Relaxed structures: Pnnm InS(010) on P63/mmc MoSe2(0001)

4 cells of InS(010) on 7 of MoSe2(0001), with [10-2] along [5-4-10]; the film is strained by −2.4% and −4.1% in the plane and +2.0% along its normal. The learned potential PET-MAD placed the film on the substrate, for up to three pairs of terminations. DFT then relaxed up to 6 Å on each side of the interface, with the rest of the substrate held and the rest of the film rigid, and the same atoms of each slab alone.

The interface (40 In, 28 Mo, 40 S and 56 Se atoms), relaxed in r2SCAN+rVV10:
164
Lattice="-1.655 8.5995 0 -6.6199 -5.733 0 0 0 67.2" pbc="T T F"
Se -6.615 -1.911 7.433
Se -3.305 -1.911 7.433
Se -4.96 0.955 7.433
Se -1.65 0.955 7.433
Se -6.615 3.822 7.433
Se -3.305 3.822 7.433
Se -1.65 6.688 7.433
Mo -6.617 -3.823 9.087
Mo -4.962 -0.956 9.087
Mo -1.652 -0.956 9.087
Mo -6.617 1.91 9.087
Mo -3.307 1.91 9.087
Mo -4.962 4.777 9.087
Mo -1.652 4.777 9.087
Se -6.617 -1.912 10.736
Se -3.307 -1.912 10.736
Se -4.962 0.954 10.736
Se -1.653 0.954 10.736
Se -6.617 3.821 10.736
Se -3.308 3.821 10.736
Se -1.653 6.687 10.736
Se -6.62 -3.822 14.021
Se -4.965 -0.955 14.021
Se -1.655 -0.956 14.021
Se -6.62 1.911 14.021
Se -3.31 1.911 14.021
Se -4.965 4.777 14.021
Se -1.655 4.777 14.021
Mo -6.62 -1.911 15.681
Mo -3.31 -1.911 15.681
Mo -4.965 0.956 15.681
Mo -1.655 0.955 15.681
Mo -6.62 3.822 15.681
Mo -3.31 3.822 15.681
Mo -1.655 6.689 15.681
Se -6.62 -3.822 17.34
Se -4.965 -0.955 17.34
Se -1.655 -0.956 17.34
Se -6.62 1.911 17.34
Se -3.31 1.911 17.34
Se -4.965 4.777 17.34
Se -1.655 4.777 17.34
Se -6.62 -1.911 20.584
Se -3.31 -1.911 20.584
Se -4.965 0.956 20.584
Se -1.655 0.955 20.584
Se -6.62 3.822 20.584
Se -3.31 3.822 20.584
Se -1.655 6.689 20.584
Mo -6.62 -3.822 22.243
Mo -4.965 -0.955 22.243
Mo -1.655 -0.956 22.243
Mo -6.62 1.911 22.243
Mo -3.31 1.911 22.243
Mo -4.965 4.777 22.243
Mo -1.655 4.777 22.243
Se -6.62 -1.911 23.903
Se -3.31 -1.911 23.903
Se -4.965 0.956 23.903
Se -1.655 0.955 23.903
Se -6.62 3.822 23.903
Se -3.31 3.822 23.903
Se -1.655 6.689 23.903
Se -6.633 -3.852 27.171
Se -4.97 -0.99 27.17
Se -1.665 -0.986 27.174
Se -6.629 1.879 27.17
Se -3.318 1.876 27.175
Se -4.97 4.741 27.172
Se -1.666 4.749 27.172
Mo -6.629 -1.939 28.825
Mo -3.317 -1.95 28.831
Mo -4.976 0.919 28.828
Mo -1.665 0.922 28.833
Mo -6.631 3.79 28.825
Mo -3.316 3.784 28.832
Mo -1.665 6.66 28.828
Se -6.628 -3.841 30.482
Se -4.97 -0.994 30.483
Se -1.666 -0.99 30.489
Se -6.629 1.885 30.482
Se -3.325 1.868 30.487
Se -4.973 4.732 30.482
Se -1.661 4.754 30.485
S -3.38 -2.507 33.694
S -5.867 0.334 33.699
S -0.108 0.291 33.736
S -2.575 3.191 33.722
In -7.077 -3.231 34.696
In -3.75 -0.327 34.693
In -6.25 2.508 34.705
In -2.925 5.4 34.683
In -6.067 -2.344 37.11
In -2.756 0.527 37.117
In -5.237 3.394 37.114
In -1.933 6.254 37.113
S -3.567 -2.684 37.473
S -6.052 0.178 37.474
S -0.258 0.179 37.478
S -2.738 3.05 37.477
S -6.466 -2.683 39.59
S -3.156 0.183 39.59
S -5.639 3.05 39.59
S -2.329 5.916 39.59
In -6.478 -5.205 39.966
In -3.168 -2.338 39.966
In -5.651 0.528 39.966
In -2.341 3.394 39.966
In -3.842 -3.013 42.569
In -6.325 -0.147 42.569
In -0.532 -0.147 42.569
In -3.015 2.72 42.569
S -6.339 -2.668 42.943
S -3.03 0.199 42.943
S -5.512 3.065 42.943
S -2.202 5.932 42.943
S -3.448 -2.667 45.05
S -5.93 0.2 45.05
S -0.138 0.2 45.05
S -2.62 3.067 45.05
In -6.742 -3.013 45.424
In -3.432 -0.146 45.424
In -5.914 2.72 45.424
In -2.604 5.587 45.424
In -6.064 -2.337 48.028
In -2.755 0.529 48.028
In -5.237 3.396 48.028
In -1.927 6.262 48.028
S -3.57 -2.683 48.401
S -6.053 0.183 48.401
S -0.26 0.183 48.401
S -2.743 3.049 48.401
S -6.466 -2.683 50.505
S -3.156 0.183 50.505
S -5.639 3.05 50.505
S -2.329 5.916 50.505
In -6.478 -5.205 50.881
In -3.168 -2.338 50.881
In -5.651 0.528 50.881
In -2.341 3.394 50.881
In -3.842 -3.013 53.484
In -6.325 -0.147 53.484
In -0.532 -0.147 53.484
In -3.015 2.72 53.484
S -6.339 -2.668 53.858
S -3.03 0.199 53.858
S -5.512 3.065 53.858
S -2.202 5.932 53.858
S -3.444 -2.666 55.98
S -5.926 0.2 55.98
S -0.134 0.201 55.98
S -2.616 3.067 55.98
In -6.746 -3.014 56.332
In -3.436 -0.147 56.332
In -5.918 2.719 56.332
In -2.608 5.586 56.332
In -5.764 -2.195 58.785
In -2.454 0.671 58.785
In -4.936 3.538 58.785
In -1.626 6.404 58.785
S -3.643 -2.862 59.766
S -6.125 0.004 59.766
S -0.333 0.004 59.766
S -2.815 2.871 59.766

The strained slab of Pnnm InS(010) alone (40 In and 40 S atoms), relaxed in r2SCAN+rVV10:
80
Lattice="-1.655 8.5995 0 -6.6199 -5.733 0 0 0 40.32" pbc="T T F"
S -6.68 -5.39 7.108
S -3.369 -2.523 7.107
S -5.842 0.352 7.097
S -2.532 3.219 7.098
In -7.073 -3.223 8.126
In -3.763 -0.356 8.126
In -6.246 2.511 8.126
In -2.936 5.378 8.126
In -6.082 -2.363 10.553
In -2.772 0.503 10.553
In -5.255 3.37 10.553
In -1.945 6.237 10.553
S -3.584 -2.708 10.916
S -6.067 0.159 10.915
S -0.274 0.159 10.916
S -2.757 3.025 10.916
S -6.485 -2.707 13.029
S -3.175 0.159 13.029
S -5.657 3.026 13.029
S -2.347 5.892 13.029
In -6.497 -5.229 13.405
In -3.187 -2.363 13.405
In -5.669 0.504 13.405
In -2.359 3.37 13.405
In -3.861 -3.037 16.008
In -6.343 -0.171 16.008
In -0.551 -0.171 16.008
In -3.033 2.696 16.008
S -6.358 -2.692 16.382
S -3.048 0.175 16.382
S -5.531 3.041 16.382
S -2.221 5.908 16.382
S -3.466 -2.691 18.489
S -5.949 0.176 18.489
S -0.156 0.176 18.489
S -2.639 3.043 18.489
In -6.76 -3.037 18.863
In -3.45 -0.17 18.863
In -5.933 2.696 18.863
In -2.623 5.563 18.863
In -6.083 -2.361 21.467
In -2.773 0.505 21.467
In -5.255 3.372 21.467
In -1.946 6.238 21.467
S -3.589 -2.708 21.84
S -6.071 0.159 21.84
S -0.279 0.159 21.84
S -2.761 3.025 21.84
S -6.485 -2.707 23.944
S -3.175 0.159 23.944
S -5.657 3.026 23.944
S -2.347 5.892 23.944
In -6.497 -5.229 24.32
In -3.187 -2.363 24.32
In -5.669 0.504 24.32
In -2.359 3.37 24.32
In -3.861 -3.037 26.923
In -6.343 -0.171 26.923
In -0.551 -0.171 26.923
In -3.033 2.696 26.923
S -6.358 -2.692 27.297
S -3.048 0.175 27.297
S -5.531 3.041 27.297
S -2.221 5.908 27.297
S -3.462 -2.69 29.419
S -5.945 0.176 29.419
S -0.152 0.176 29.419
S -2.635 3.043 29.419
In -6.764 -3.038 29.771
In -3.454 -0.171 29.771
In -5.937 2.695 29.771
In -2.627 5.562 29.771
In -5.782 -2.219 32.224
In -2.472 0.647 32.224
In -4.955 3.514 32.224
In -1.645 6.38 32.224
S -3.661 -2.886 33.205
S -6.144 -0.02 33.205
S -0.351 -0.02 33.205
S -2.834 2.846 33.205
